Relaxed point defects in Ga4Sb3As (I-42m)

Each is one defect in a periodic cell, named by the atoms that it adds and removes. Nearby atoms may have rearranged, and its site needn't be the most stable one. Unless it was free, the lattice is the bulk crystal's, which may come from another functional.

One interstitial F atom (As6FGa24Sb18, atomic moments summing to 0.5 μB), loosely relaxed in r2SCAN+rVV10:
49
Lattice="2.9953 -8.986 -5.9851 2.9953 8.986 -5.9851 8.986 -2.9953 5.9851" pbc="T T T"
Sb 5.97 -2.963 -8.968
Sb 8.941 0.002 -8.953
Ga 4.444 -1.367 -7.565
Ga 7.386 1.554 -7.531
Ga 7.377 -4.565 -7.441
Ga 10.542 -1.398 -7.413
Ga 4.555 4.58 -7.441
As 5.401 0.593 -6.513
As 5.984 -5.985 -5.98
Sb 9.083 -3.134 -6.029
Sb 14.948 -2.982 -5.978
Sb 8.962 2.977 -5.952
As 5.971 6.003 -5.981
Sb 2.996 3.032 -5.933
F 6.929 -0.9 -5.712
Ga 10.573 -4.665 -4.591
Ga 4.57 -4.487 -4.629
Ga 7.408 4.598 -4.552
Ga 7.384 -7.408 -4.513
Ga 13.379 -1.405 -4.543
Ga 10.559 1.416 -4.531
Ga 4.548 7.421 -4.548
Ga 4.528 1.465 -4.447
Ga 7.761 -1.753 -4.273
Sb 2.981 -5.872 -3.101
Sb 11.851 -2.966 -3.094
Sb 8.975 -5.988 -2.983
Sb 2.972 -0.006 -2.957
Sb 6 3.031 -2.979
Sb 5.965 -3.036 -2.927
Sb 9.04 0.029 -2.914
Ga 10.384 4.436 -1.451
Ga 10.393 -7.558 -1.441
Ga 7.553 -4.449 -1.395
Ga 4.414 -1.558 -1.413
Ga 10.442 -1.557 -1.382
Ga 1.555 1.583 -1.429
Ga 7.538 1.579 -1.433
Sb 11.963 -5.925 -0.051
As 8.976 -8.97 0.004
As 8.978 -2.983 0.016
Sb 5.976 0.018 0.031
As 9.01 2.965 -0.016
Ga 10.399 -4.403 1.441
Ga 7.566 -1.559 1.452
Ga 10.399 1.593 1.45
Sb 8.969 -5.969 2.996
Sb 5.972 -2.962 2.997
Sb 8.982 0.018 3.005

One interstitial F atom (As16FGa64Sb48, charge -1), relaxed in r2SCAN+rVV10:
129
Lattice="0 -11.9814 -11.9701 -11.9814 0 -11.9701 11.9814 0 -11.9701" pbc="T T T"
Sb 0.004 -8.992 -32.916
Ga 1.431 -10.558 -31.355
As 0.002 -11.977 -29.926
Sb -2.986 -9.003 -29.923
Ga 4.562 -10.563 -28.492
Ga -1.386 -10.548 -28.459
Ga 1.402 -7.43 -28.465
Sb -2.991 -11.978 -26.941
Sb 2.994 -11.976 -26.936
Sb -0.047 -8.938 -26.893
Sb -0.004 -3.004 -26.926
Ga -4.418 -10.422 -25.381
Ga 1.56 -10.387 -25.415
Ga 7.564 -10.409 -25.383
Ga 4.419 -7.565 -25.384
Ga 1.602 -4.412 -25.38
Ga -1.656 -7.456 -25.301
Sb 0.004 -11.973 -23.952
As 3.001 -8.997 -23.952
Sb -6.001 -11.972 -23.929
As -8.991 -8.998 -23.937
As -2.996 -9.025 -23.949
F -2.993 -5.997 -23.946
Sb 0.071 -5.99 -23.938
Sb 0.008 -0.007 -23.932
Ga -4.33 -7.46 -22.587
Ga -1.648 -4.508 -22.575
Ga -7.556 -10.382 -22.463
Ga -1.579 -10.413 -22.503
Ga 4.42 -10.412 -22.51
Ga 10.408 -10.406 -22.5
Ga 1.606 -7.571 -22.497
Ga 7.564 -7.566 -22.495
Ga 4.414 -4.407 -22.495
Ga 1.57 -1.586 -22.465
Sb 2.994 -11.98 -20.955
Sb -0.006 -8.976 -20.957
Sb -5.943 -8.942 -20.993
Sb -5.986 -3.003 -20.955
Sb -0.038 -3.028 -20.988
Sb -8.985 -11.975 -20.946
Sb -3 -11.975 -20.948
Sb 5.986 -8.989 -20.949
Sb -8.984 -5.995 -20.945
Sb -2.993 -5.988 -20.888
Sb 2.997 -5.982 -20.943
Sb -2.989 -0.001 -20.948
Ga 1.415 -10.554 -19.404
Ga 7.419 -10.562 -19.399
Ga -4.6 -10.545 -19.419
Ga -7.395 -7.439 -19.414
Ga -1.421 -7.415 -19.375
Ga 4.568 -7.404 -19.397
Ga 10.561 -7.417 -19.394
Ga -4.567 -4.563 -19.375
Ga 7.413 -4.563 -19.394
Ga 1.412 -4.537 -19.412
Ga -1.387 -1.427 -19.416
Ga 4.559 -1.416 -19.387
As -5.993 -11.977 -17.961
Sb -8.986 -8.974 -17.952
Sb -3.002 -9 -17.958
Sb 2.996 -8.984 -17.957
As -11.972 -5.994 -17.962
As -5.995 -5.996 -17.96
As 0.009 -5.981 -17.963
As 5.985 -5.985 -17.959
Sb -2.983 -2.979 -17.96
Sb 2.999 -2.999 -17.949
Ga -1.426 -10.562 -16.511
Ga 4.577 -10.558 -16.507
Ga -4.571 -7.414 -16.516
Ga 1.42 -7.399 -16.518
Ga 7.41 -7.415 -16.539
Ga -7.408 -4.579 -16.516
Ga -1.417 -4.566 -16.516
Ga 10.565 -4.565 -16.539
Ga 4.591 -4.547 -16.496
Ga -4.564 -1.417 -16.516
Ga 1.427 -1.412 -16.52
Ga 7.38 -1.424 -16.497
Sb -5.994 -8.992 -14.97
Sb 0.005 -8.984 -14.969
Sb 5.995 -8.977 -14.96
Sb -8.984 -5.994 -14.973
Sb -2.995 -5.989 -14.969
Sb 2.996 -5.984 -14.975
Sb 8.984 -5.987 -15.037
Sb -5.992 -2.992 -14.969
Sb 0.004 -2.986 -14.97
Sb 6.038 -3.03 -14.929
Ga 1.568 -10.412 -13.404
Ga -1.571 -7.562 -13.414
Ga 4.39 -7.568 -13.412
Ga -4.419 -4.416 -13.414
Ga 1.573 -4.414 -13.416
Ga -7.558 -1.565 -13.405
Ga -1.574 -1.569 -13.412
Ga 4.43 -1.585 -13.447
Ga 10.406 -1.562 -13.408
Ga 7.638 -4.514 -13.338
As -2.995 -8.983 -11.973
Sb -5.993 -5.987 -11.969
Sb 0.004 -5.99 -11.969
Sb 5.92 -5.987 -11.972
As -8.98 -2.977 -11.968
As -2.997 -2.993 -11.973
As 2.99 -2.98 -11.986
As 8.985 -2.96 -11.975
Sb 5.988 -0.006 -11.98
Ga 1.578 -7.569 -10.525
Ga -1.575 -4.413 -10.527
Ga 4.386 -4.405 -10.53
Ga -4.418 -1.571 -10.528
Ga 1.571 -1.568 -10.541
Ga 7.569 -1.566 -10.53
Sb -2.994 -5.991 -8.977
Sb -5.994 -2.986 -8.973
Sb 0.003 -2.992 -8.982
Ga 1.424 -4.575 -7.429
Ga -1.429 -1.418 -7.432
Ga 4.57 -1.429 -7.434
Sb -3.001 -2.977 -5.984
Sb 2.993 -2.997 -5.984
As -0.004 0.001 -5.988
As 5.99 -0.001 -5.991
Ga 1.41 -1.424 -4.535
Sb -2.999 -0.003 -2.999
Sb 2.993 0 -2.992

One interstitial Cu atom (As16CuGa64Sb48, charge +1), loosely relaxed in r2SCAN+rVV10:
129
Lattice="0 -11.9814 -11.9701 -11.9814 0 -11.9701 11.9814 0 -11.9701" pbc="T T T"
Ga 1.404 -10.576 -31.392
Sb 2.97 -9.008 -29.926
Ga -1.421 -10.563 -28.49
Ga 4.581 -10.562 -28.482
Ga 1.415 -7.402 -28.478
Sb 2.988 -11.977 -26.947
Sb 0.002 -8.993 -26.941
Sb 5.988 -8.988 -26.931
Sb 2.992 -5.995 -26.931
Ga -4.435 -10.428 -25.403
Ga 1.573 -10.41 -25.382
Ga 7.563 -10.412 -25.382
Ga -1.566 -7.56 -25.39
Ga 4.414 -7.566 -25.378
Ga 1.569 -4.42 -25.381
As -2.992 -9.011 -23.978
Sb -11.978 -11.98 -23.937
As 2.992 -8.988 -23.946
Sb -0.001 -5.996 -23.941
Sb 5.988 -5.994 -23.941
As -2.975 -2.973 -23.925
As 2.993 -3.002 -23.947
Ga -7.59 -10.441 -22.522
Ga -1.575 -10.405 -22.498
Ga 4.41 -10.405 -22.5
Ga 10.395 -10.409 -22.506
Ga -4.371 -7.606 -22.512
Ga 1.577 -7.57 -22.499
Ga 7.565 -7.569 -22.5
Ga -1.57 -4.419 -22.499
Ga 4.41 -4.419 -22.499
Ga 1.571 -1.589 -22.505
Cu -6.559 -6.624 -21.562
Sb -0.003 -8.987 -20.953
Sb 5.988 -8.989 -20.954
Sb 11.969 -8.99 -20.958
Sb -2.996 -5.999 -20.955
Sb 2.992 -5.993 -20.952
Sb 5.987 -2.999 -20.952
Sb 2.989 -0.018 -20.955
Sb 8.982 -11.98 -20.95
Sb -5.961 -9.1 -20.942
Sb -0.002 -3 -20.949
Ga 1.418 -10.561 -19.398
Ga 7.411 -10.555 -19.4
Ga -1.416 -7.417 -19.397
Ga 4.565 -7.417 -19.402
Ga 10.554 -7.413 -19.403
Ga -4.584 -4.581 -19.402
Ga 1.423 -4.57 -19.399
Ga 7.411 -4.57 -19.399
Ga -1.43 -1.429 -19.403
Ga 4.569 -1.429 -19.399
Ga -4.487 -10.599 -19.32
Ga -7.424 -7.445 -19.343
Sb 2.991 -8.989 -17.963
Sb 8.985 -8.983 -17.957
As -0.002 -5.99 -17.965
As 5.988 -5.993 -17.967
As 11.974 -5.994 -17.956
Sb -3.008 -3.003 -17.966
Sb 2.998 -2.997 -17.955
As -0.009 -0.004 -17.967
As 5.99 -0.012 -17.952
Sb -2.97 -8.971 -17.923
As -5.995 -5.998 -17.943
Sb -8.965 -2.974 -17.925
Ga -1.407 -10.574 -16.498
Ga 4.564 -10.569 -16.525
Ga -4.572 -7.411 -16.493
Ga 1.409 -7.417 -16.524
Ga 7.403 -7.409 -16.52
Ga -7.409 -4.574 -16.493
Ga -1.426 -4.574 -16.524
Ga 4.573 -4.58 -16.518
Ga 10.56 -4.565 -16.513
Ga -4.579 -1.422 -16.522
Ga 1.416 -1.419 -16.523
Ga 7.415 -1.428 -16.507
Sb 2.994 -11.98 -14.963
Sb 0.002 -8.987 -14.96
Sb 5.986 -8.996 -14.982
Sb -2.995 -5.987 -14.964
Sb 2.981 -5.993 -14.981
Sb 8.987 -5.998 -14.971
Sb -5.985 -2.997 -14.962
Sb -0.012 -2.99 -14.981
Sb 5.984 -2.999 -14.966
Sb 11.98 -2.998 -14.963
Sb -2.995 -0.008 -14.977
Sb 8.984 -0.003 -14.963
Ga 1.569 -10.415 -13.413
Ga -1.582 -7.569 -13.416
Ga 4.388 -7.591 -13.448
Ga -4.419 -4.421 -13.407
Ga 1.549 -4.427 -13.435
Ga 7.63 -4.358 -13.436
Ga -7.572 -1.583 -13.418
Ga -1.579 -1.576 -13.415
Ga 4.418 -1.56 -13.425
Ga 10.418 -1.564 -13.414
Sb 5.99 -5.977 -12.058
As -3.001 -8.987 -11.977
As 2.993 -8.99 -11.974
Sb -0.012 -5.993 -11.98
As -2.995 -2.997 -11.974
As 2.961 -2.978 -12.012
Sb -5.993 -0.017 -11.981
Sb -0.005 -0.001 -11.977
Sb 5.986 0 -11.972
Ga 4.376 -4.357 -10.556
Ga 1.554 -7.581 -10.549
Ga -1.582 -4.419 -10.528
Ga -4.418 -1.586 -10.528
Ga 1.568 -1.571 -10.527
Ga 7.563 -1.567 -10.528
Sb -2.999 -5.992 -8.982
Sb 2.924 -5.964 -8.984
Sb 0 -3 -8.984
Sb 5.981 -2.994 -8.986
Sb -2.987 -0.011 -8.99
Sb 2.99 0 -8.985
Ga 1.407 -4.509 -7.358
Ga -1.42 -1.428 -7.422
Ga 4.563 -1.413 -7.43
Sb -2.997 -2.998 -5.988
As -0.001 -0.002 -5.991
As 5.99 0.001 -5.997
Ga 1.41 -1.411 -4.532

One interstitial O atom (As6Ga24OSb18, charge -2), relaxed in r2SCAN+rVV10:
49
Lattice="2.9953 -8.986 -5.9851 2.9953 8.986 -5.9851 8.986 -2.9953 5.9851" pbc="T T T"
Sb 5.986 -0.03 -11.93
Sb 5.879 -3.113 -9.081
Sb 8.961 -0.027 -8.949
Ga 4.56 -1.426 -7.554
Ga 7.414 -4.589 -7.543
Ga 10.603 -1.477 -7.476
Ga 7.401 1.408 -7.412
Ga 4.63 4.577 -7.437
As 6.018 -5.963 -5.978
Sb 3.008 -2.962 -5.979
Sb 8.989 -3.044 -6.046
As 5.959 -0.041 -6.02
As 11.981 -0.025 -5.983
Sb 3.168 2.972 -5.966
As 6.004 5.979 -5.96
Ga 7.409 -1.469 -4.653
Ga 4.574 -4.562 -4.562
Ga 10.572 1.435 -4.592
Ga 7.355 -7.4 -4.506
Ga 10.606 -4.499 -4.519
Ga 13.366 -1.472 -4.501
Ga 4.69 1.421 -4.488
Ga 7.423 4.578 -4.458
Ga 4.532 7.351 -4.497
Sb 8.957 -0.011 -3.152
Sb 3.012 -5.999 -3.016
Sb 9.01 -6.003 -3.018
Sb 5.989 -2.976 -3.007
Sb 2.981 0.024 -3.01
Sb 11.969 2.974 -2.962
Sb 11.861 -2.884 -2.876
Sb 6.129 2.912 -2.881
Ga 7.548 -4.451 -1.488
Ga 4.354 -1.592 -1.464
Ga 10.372 4.489 -1.496
Ga 10.393 -7.542 -1.385
Ga 1.598 1.542 -1.353
Ga 10.155 -1.266 -1.19
Ga 7.811 1.305 -1.202
Sb 5.971 -5.974 -0.003
As 8.966 -3.084 -0.012
Sb 5.837 0.008 -0.005
O 9.001 0.016 -0.004
As 9.004 3.096 0.004
Ga 7.832 -1.247 1.178
Ga 10.18 1.28 1.186
Ga 10.391 -4.437 1.458
Sb 6.114 -2.876 2.862
Sb 9.007 0.004 3.163

One interstitial O atom (As6Ga24OSb18), loosely relaxed in r2SCAN+rVV10:
49
Lattice="2.9953 -8.986 -5.9851 2.9953 8.986 -5.9851 8.986 -2.9953 5.9851" pbc="T T T"
Sb 5.955 -2.948 -8.943
Sb 8.902 0.028 -8.939
Ga 4.392 -1.332 -7.58
Ga 7.33 1.612 -7.559
Ga 7.387 -4.529 -7.409
Ga 10.493 -1.393 -7.404
Ga 4.528 4.623 -7.442
As 5.767 0.218 -6.279
As 5.984 -5.977 -5.976
Sb 9.094 -3.13 -5.972
Sb 14.938 -2.98 -5.979
Sb 3.066 2.962 -5.96
Sb 8.947 3.001 -5.977
As 5.954 6.012 -5.967
O 7.015 -1.025 -5.924
Ga 10.614 -4.695 -4.586
Ga 4.577 -4.478 -4.623
Ga 13.361 -1.384 -4.575
Ga 7.37 -7.409 -4.498
Ga 4.603 1.406 -4.454
Ga 10.534 1.429 -4.547
Ga 7.399 4.599 -4.545
Ga 4.53 7.429 -4.533
Ga 7.682 -1.683 -4.32
Sb 2.93 -5.838 -3.113
Sb 11.84 -2.93 -3.104
Sb 8.971 -5.977 -2.988
Sb 2.97 0.008 -2.959
Sb 5.988 3.041 -2.962
Sb 5.947 -3.006 -2.924
Sb 9.008 0.048 -2.923
Ga 10.362 4.452 -1.455
Ga 10.388 -7.54 -1.448
Ga 7.548 -4.423 -1.413
Ga 4.391 -1.545 -1.399
Ga 10.405 -1.546 -1.394
Ga 1.548 1.595 -1.425
Ga 7.535 1.599 -1.414
As 8.952 -8.952 -0.018
Sb 11.958 -5.919 -0.046
As 8.969 -2.977 0.018
Sb 5.966 0.026 0.039
As 9.062 2.928 0
Ga 10.397 -4.395 1.443
Ga 7.556 -1.555 1.454
Ga 10.471 1.538 1.457
Sb 8.937 -5.948 2.982
Sb 5.945 -2.94 3.002
Sb 8.979 0.022 3.001

One interstitial O atom (As6Ga24OSb18, charge -1, atomic moments summing to 0.6 μB), loosely relaxed in r2SCAN+rVV10:
49
Lattice="2.9953 -8.986 -5.9851 2.9953 8.986 -5.9851 8.986 -2.9953 5.9851" pbc="T T T"
Sb 5.987 -0.034 -11.931
Sb 5.881 -3.115 -9.091
Sb 8.965 -0.026 -8.949
Ga 7.413 -4.587 -7.505
Ga 10.61 -1.476 -7.475
Ga 4.551 -1.441 -7.516
Ga 7.402 1.409 -7.412
Ga 4.632 4.577 -7.436
As 6.016 -5.969 -5.976
Sb 3 -2.973 -5.972
Sb 8.993 -3.033 -6.047
As 5.958 -0.038 -6.026
As 11.984 -0.024 -5.99
Sb 3.171 2.978 -5.967
As 6 5.979 -5.962
Ga 4.577 -4.562 -4.557
Ga 7.396 -1.472 -4.646
Ga 10.579 1.447 -4.601
Ga 7.358 -7.402 -4.5
Ga 10.592 -4.499 -4.516
Ga 13.371 -1.461 -4.506
Ga 4.674 1.399 -4.485
Ga 7.437 4.582 -4.463
Ga 4.538 7.353 -4.488
Sb 8.964 -0.004 -3.176
Sb 3.015 -5.998 -3.021
Sb 9.011 -6.005 -3.021
Sb 5.987 -2.978 -3.008
Sb 2.971 0.014 -3.008
Sb 11.968 2.974 -2.964
Sb 11.876 -2.889 -2.897
Sb 6.115 2.916 -2.91
Ga 7.552 -4.45 -1.491
Ga 4.354 -1.597 -1.461
Ga 10.374 4.495 -1.493
Ga 10.391 -7.542 -1.386
Ga 1.595 1.539 -1.347
Ga 10.156 -1.259 -1.176
Ga 7.815 1.301 -1.182
Sb 5.973 -5.97 -0.017
As 8.97 -3.085 -0.021
Sb 5.833 0.008 -0.01
O 9.004 0.022 -0.004
As 9.004 3.106 0
Ga 7.834 -1.249 1.176
Ga 10.175 1.282 1.198
Ga 10.384 -4.438 1.461
Sb 6.12 -2.869 2.851
Sb 9.005 -0.003 3.159

One interstitial B atom (As6BGa24Sb18, charge -1), loosely relaxed in r2SCAN+rVV10:
49
Lattice="2.9953 -8.986 -5.9851 2.9953 8.986 -5.9851 8.986 -2.9953 5.9851" pbc="T T T"
Sb 5.965 -3.022 -9.038
Sb 8.981 0.009 -8.938
Sb 6.007 2.925 -8.892
Ga 7.392 -4.54 -7.417
Ga 4.544 -1.5 -7.44
Ga 4.577 4.538 -7.416
Ga 7.394 1.344 -7.316
Sb 9.055 -2.852 -6.273
As 5.806 -5.935 -6.132
Sb 14.924 -2.973 -5.951
As 5.99 5.977 -5.987
As 5.923 -0.088 -5.932
Sb 8.986 2.934 -5.912
Sb 3.1 -2.961 -5.761
As 11.829 -0.116 -5.637
Ga 10.459 -4.497 -4.758
Ga 7.112 -7.41 -4.722
Ga 7.431 -1.584 -4.623
Ga 4.583 7.428 -4.551
Ga 4.508 1.375 -4.517
Ga 7.401 4.568 -4.522
Ga 4.612 -4.65 -4.432
Ga 13.372 -1.521 -4.376
Ga 10.429 1.385 -4.323
Sb 8.965 -6.141 -3.364
Sb 11.896 -3.141 -2.982
Sb 5.94 2.974 -2.99
Sb 6.078 -3.11 -2.935
Sb 8.837 -0.099 -2.915
Sb 2.892 0.047 -2.913
Sb 11.961 2.98 -2.927
B 9.926 -8.037 -2.705
Ga 8.483 -9.465 -2.162
Ga 7.674 -4.705 -1.516
Ga 4.413 -1.614 -1.498
Ga 10.389 -1.64 -1.475
Ga 1.302 1.694 -1.535
Ga 7.454 1.519 -1.404
Ga 10.385 4.442 -1.44
Ga 10.367 -7.589 -0.774
As 9.041 -3.195 -0.118
As 8.945 2.995 -0.076
Sb 5.878 -0.061 0.032
Sb 11.969 -0.052 -0.04
Ga 7.547 -1.825 1.223
Ga 10.41 1.592 1.314
Ga 10.387 -4.42 1.514
Sb 8.826 -0.007 2.622
Sb 5.986 -2.961 2.998

One interstitial B atom (As6BGa24Sb18, atomic moments summing to 0.6 μB), loosely relaxed in r2SCAN+rVV10:
49
Lattice="2.9953 -8.986 -5.9851 2.9953 8.986 -5.9851 8.986 -2.9953 5.9851" pbc="T T T"
Sb 5.982 -3.028 -9.047
Sb 8.952 -0.014 -8.94
Sb 5.986 2.94 -8.902
Ga 4.574 -1.471 -7.479
Ga 7.41 -4.542 -7.431
Ga 4.548 4.534 -7.409
Ga 7.383 1.362 -7.337
Sb 9.063 -2.882 -6.245
As 5.841 -5.928 -6.104
Sb 14.937 -2.99 -5.962
As 5.992 5.959 -6.003
As 5.934 -0.079 -5.949
Sb 8.977 2.937 -5.923
Sb 3.106 -2.929 -5.813
As 11.824 -0.141 -5.69
Ga 7.138 -7.422 -4.694
Ga 10.485 -4.516 -4.737
Ga 7.436 -1.563 -4.635
Ga 4.592 7.405 -4.577
Ga 4.512 1.372 -4.534
Ga 7.393 4.561 -4.527
Ga 4.588 -4.631 -4.445
Ga 13.393 -1.523 -4.403
Ga 10.441 1.386 -4.361
Sb 8.955 -6.101 -3.286
Sb 6.065 -3.083 -2.959
Sb 11.903 -3.118 -2.991
Sb 5.942 2.96 -3
Sb 8.955 6.002 -2.968
Sb 8.854 -0.105 -2.934
Sb 2.911 0.035 -2.931
Sb 11.954 2.976 -2.942
B 9.854 -8.078 -2.73
Ga 8.427 -9.507 -2.178
Ga 7.631 -4.632 -1.479
Ga 4.418 -1.609 -1.486
Ga 10.388 -1.635 -1.473
Ga 1.372 1.657 -1.489
Ga 7.474 1.521 -1.425
Ga 10.384 4.43 -1.44
Ga 10.374 -7.582 -0.777
As 9.032 -3.155 -0.087
As 8.948 2.983 -0.069
Sb 5.899 -0.06 0.03
Sb 11.947 -0.056 -0.022
Ga 7.535 -1.804 1.28
Ga 10.389 1.59 1.345
Ga 10.384 -4.422 1.509
Sb 8.844 -0.006 2.733

One interstitial B atom (As16BGa64Sb48, charge +1), loosely relaxed in r2SCAN+rVV10:
129
Lattice="0 -11.9814 -11.9701 -11.9814 0 -11.9701 11.9814 0 -11.9701" pbc="T T T"
Sb -2.976 -11.955 -32.902
Ga 1.417 -10.565 -31.38
Ga -1.423 -10.569 -28.493
Ga 4.563 -10.565 -28.497
Ga 1.414 -7.416 -28.495
Sb -2.978 -6.019 -26.965
Sb 2.984 -11.979 -26.949
Sb 0.001 -8.998 -26.949
Sb 5.974 -8.99 -26.944
Sb 2.989 -6.007 -26.941
Ga -4.429 -10.432 -25.402
Ga 1.568 -10.413 -25.387
Ga 7.559 -10.402 -25.402
Ga -1.579 -7.593 -25.396
Ga 4.412 -7.569 -25.381
Ga 1.577 -4.421 -25.401
Sb 5.957 -11.961 -23.976
As -2.991 -9.026 -23.967
As 8.973 -8.992 -23.951
Sb 0.02 -6.025 -23.974
As 2.989 -8.993 -23.948
Sb 5.985 -5.997 -23.942
Sb -5.949 -5.949 -23.892
As -3.087 -3.083 -23.869
As 2.988 -3.008 -23.95
Ga -7.575 -10.415 -22.507
Ga -1.577 -10.422 -22.499
Ga 4.403 -10.4 -22.494
Ga 10.407 -10.396 -22.509
Ga -4.413 -7.649 -22.513
Ga 1.581 -7.58 -22.493
Ga 7.562 -7.569 -22.502
B -4.374 -4.39 -22.497
Ga -1.468 -4.435 -22.494
Ga 4.413 -4.418 -22.501
Ga 1.585 -1.575 -22.508
Sb -0.015 -8.985 -20.957
Sb 5.985 -8.987 -20.952
Sb -3.052 -5.966 -20.989
Sb 2.994 -5.997 -20.954
Sb -5.967 -3.047 -20.988
Sb 5.987 -3 -20.953
Sb -6.008 -9.008 -20.947
Sb 0.025 -2.977 -20.93
Ga -4.573 -10.571 -19.402
Ga 1.416 -10.566 -19.4
Ga 7.402 -10.554 -19.394
Ga -7.419 -7.418 -19.406
Ga -1.423 -7.415 -19.383
Ga 4.565 -7.416 -19.397
Ga 10.55 -7.416 -19.407
Ga 1.429 -4.58 -19.395
Ga 7.407 -4.574 -19.402
Ga -1.429 -1.428 -19.389
Ga 4.564 -1.43 -19.404
Ga -4.581 -4.577 -19.324
Sb -8.994 -8.991 -17.968
Sb -3.01 -8.989 -17.957
Sb 2.989 -8.992 -17.959
Sb 8.984 -8.991 -17.96
As -0.002 -5.992 -17.959
As 5.987 -5.995 -17.962
Sb -8.989 -3.01 -17.958
Sb 2.99 -2.998 -17.959
Sb 8.98 -3.001 -17.959
As -0.002 -0.002 -17.966
As -6.01 -6.009 -17.941
Sb -2.993 -2.993 -17.933
Ga -1.418 -10.566 -16.514
Ga 4.563 -10.562 -16.511
Ga -4.576 -7.417 -16.504
Ga 1.421 -7.416 -16.511
Ga 7.4 -7.422 -16.525
Ga -7.419 -4.575 -16.503
Ga -1.42 -4.583 -16.507
Ga 4.559 -4.582 -16.526
Ga 10.565 -4.575 -16.529
Ga -4.582 -1.419 -16.507
Ga 1.413 -1.421 -16.522
Ga 7.407 -1.415 -16.53
Sb -0.01 -8.985 -14.965
Sb 5.983 -8.982 -14.959
Sb -3.001 -5.996 -14.964
Sb 3 -5.998 -14.957
Sb -5.996 -3 -14.965
Sb -0.01 -2.992 -14.976
Sb 5.961 -2.978 -14.998
Sb 11.97 -3.004 -14.965
Sb -8.987 -0.011 -14.965
Sb -2.992 -0.01 -14.974
Sb 8.977 -0.011 -14.964
Ga 7.538 -4.441 -13.521
Ga 1.569 -10.412 -13.427
Ga -1.583 -7.567 -13.409
Ga 4.412 -7.57 -13.398
Ga -4.423 -4.422 -13.412
Ga 1.549 -4.427 -13.432
Ga -7.568 -1.583 -13.41
Ga -1.579 -1.58 -13.413
Ga 4.39 -1.579 -13.427
Ga 10.413 -1.568 -13.41
As 2.988 -8.994 -11.979
Sb -0.008 -5.996 -11.974
As -3 -3 -11.978
As 2.957 -2.991 -11.997
Sb -5.997 -0.008 -11.973
Sb -0.004 -0.004 -11.977
Sb 11.976 -0.005 -11.972
Ga 1.566 -7.575 -10.538
Ga -1.582 -4.418 -10.533
Ga 4.334 -4.411 -10.541
Ga -4.419 -1.582 -10.532
Ga 1.559 -1.577 -10.529
Ga 7.544 -1.468 -10.523
Sb -0.005 -8.987 -8.984
Sb -3.002 -5.992 -8.986
Sb 2.973 -6.008 -8.979
Sb -0.01 -3 -8.982
Sb -8.987 -0.005 -8.984
Sb -3 -0.009 -8.982
Sb 2.996 -0.014 -8.99
Ga 1.41 -4.572 -7.432
Ga -1.428 -1.428 -7.427
Ga 4.567 -1.423 -7.416
As -0.005 -5.998 -6
As -5.998 -0.003 -5.999
As -0.006 -0.005 -5.99
As 5.989 -0.002 -5.988
Ga 1.415 -1.419 -4.545
